Relaxed crystal structures

Cu2SiO3 (Cmc21), relaxed in r2SCAN:
{"group": "Cmc2_1", "cell": {"a": 10.842, "b": 5.227, "c": 5.051}, "sites": [["Cu", "8b", 0.2375, 0.0981, 0], ["Si", "4a", 0, 0.33, 0.5555], ["O", "4a", 0, 0.4152, 0.8668], ["O", "8b", 0.126, 0.1753, 0.4935]]}

Cu2GeO3 (Cmc21), relaxed in r2SCAN:
{"group": "Cmc2_1", "cell": {"a": 11.163, "b": 5.327, "c": 5.101}, "sites": [["Cu", "8b", 0.2378, 0.0911, 0], ["Ge", "4a", 0, 0.3271, 0.5783], ["O", "4a", 0, 0.375, 0.921], ["O", "8b", 0.1329, 0.1821, 0.481]]}

Ag2SiO3 (Cmc21), relaxed in r2SCAN:
{"group": "Cmc2_1", "cell": {"a": 11.197, "b": 6.03, "c": 4.903}, "sites": [["Ag", "8b", 0.1977, 0.1396, 0], ["Si", "4a", 0, 0.3463, 0.527], ["O", "4a", 0, 0.4189, 0.8526], ["O", "8b", 0.1196, 0.208, 0.4635]]}

Cu2SnO3 (Cmc21), relaxed in r2SCAN:
{"group": "Cmc2_1", "cell": {"a": 11.812, "b": 5.247, "c": 5.375}, "sites": [["Cu", "8b", 0.2426, 0.101, 0], ["Sn", "4a", 0, 0.2983, 0.6233], ["O", "4a", 0, 0.35, 0.9839], ["O", "8b", 0.14, 0.1638, 0.4766]]}

Cu2TiO3 (Cmc21), relaxed in r2SCAN:
{"group": "Cmc2_1", "cell": {"a": 11.281, "b": 5.302, "c": 5.498}, "sites": [["Cu", "8b", 0.2431, 0.1166, 0], ["Ti", "4a", 0, 0.312, 0.5698], ["O", "4a", 0, 0.3976, 0.8916], ["O", "8b", 0.1369, 0.1455, 0.4994]]}
